Relaxed structures: Pm-3m BaZrO3(110) on Pm-3m UO3(110)

1 cell of BaZrO3(110) on 1 of UO3(110), with [001] along [001]; the film is strained by −1.5% and −1.5% in the plane and +1.1% along its normal. The learned potential PET-MAD placed the film on the substrate, for up to three pairs of terminations. DFT then relaxed up to 6 Å on each side of the interface, with the rest of the substrate held and the rest of the film rigid, and the same atoms of each slab alone.

The interface (7 Ba, 42 O, 7 U and 7 Zr atoms), relaxed in r2SCAN+rVV10:
63
Lattice="4.1305 0 0 0 5.8415 0 0 0 56" pbc="T T F"
O 0.008 1.126 7.466
O 2.064 5.704 8.849
U 4.129 0.079 8.924
O 0.008 1.823 10.348
O 0 4.758 10.417
U 0.01 2.991 11.884
O 2.076 3.081 11.88
O 0 1.46 13.323
O 0 4.381 13.323
U 0 0 14.783
O 2.065 0 14.783
O 0 1.46 16.244
O 0 4.381 16.244
U 0 2.921 17.704
O 2.065 2.921 17.704
O 0 1.46 19.164
O 0 4.381 19.164
U 0 0 20.625
O 2.065 0 20.625
O 0 1.46 22.085
O 0 4.381 22.085
U 4.129 2.915 23.547
O 2.064 2.917 23.554
O 4.128 1.445 25.006
O 4.129 4.351 25.026
U 4.127 5.834 26.479
O 2.062 5.839 26.624
O 4.127 1.334 28.034
O 4.127 4.503 28.036
Zr 4.126 2.917 29.437
Ba 2.061 0 29.544
O 2.061 2.916 29.577
O 4.126 1.463 30.953
O 4.126 4.372 30.952
Ba 2.06 2.918 32.437
O 2.06 5.835 32.455
Zr 4.125 5.837 32.462
O 4.125 1.454 33.951
O 4.125 4.375 33.951
O 2.06 2.915 35.451
Zr 4.125 2.915 35.451
Ba 2.06 5.836 35.451
O 4.125 1.454 36.95
O 4.125 4.375 36.95
Ba 2.06 2.915 38.45
O 2.06 5.836 38.45
Zr 4.125 5.836 38.45
O 4.125 1.454 39.949
O 4.125 4.375 39.949
O 2.06 2.915 41.449
Zr 4.125 2.915 41.449
Ba 2.06 5.836 41.449
O 4.125 1.454 42.948
O 4.125 4.375 42.948
Ba 2.061 2.918 44.412
Zr 4.125 0.029 44.461
O 2.06 5.814 44.462
O 4.128 4.21 45.793
O 4.124 1.358 46.045
Zr 4.126 3.136 47.446
Ba 2.058 0.052 47.475
O 2.062 2.727 47.625
O 4.125 4.741 48.504

The strained slab of Pm-3m BaZrO3(110) alone (7 Ba, 21 O and 7 Zr atoms), relaxed in r2SCAN+rVV10:
35
Lattice="4.1305 0 0 0 5.8415 0 0 0 33.6" pbc="T T F"
O 4.119 4.694 6.75
O 2.054 2.69 7.634
Ba 2.054 0.017 7.759
Zr 4.119 3.094 7.812
O 4.119 1.327 9.203
O 4.119 4.178 9.464
Ba 2.054 2.889 10.838
O 2.054 5.787 10.795
Zr 4.119 5.84 10.788
O 4.119 1.427 12.302
O 4.119 4.347 12.302
O 2.053 2.887 13.802
Zr 4.119 2.887 13.802
Ba 2.053 5.808 13.802
O 4.119 1.427 15.301
O 4.119 4.347 15.301
Ba 2.053 2.887 16.8
O 2.053 5.808 16.8
Zr 4.119 5.808 16.8
O 4.119 1.427 18.3
O 4.119 4.347 18.3
O 2.053 2.887 19.799
Zr 4.119 2.887 19.799
Ba 2.053 5.808 19.799
O 4.119 1.427 21.299
O 4.119 4.347 21.299
Zr 4.118 0.001 22.811
Ba 2.054 2.89 22.763
O 2.054 5.787 22.812
O 4.122 4.182 24.143
O 4.117 1.33 24.396
Ba 2.052 0.024 25.826
Zr 4.119 3.108 25.797
O 2.055 2.699 25.976
O 4.119 4.713 26.855
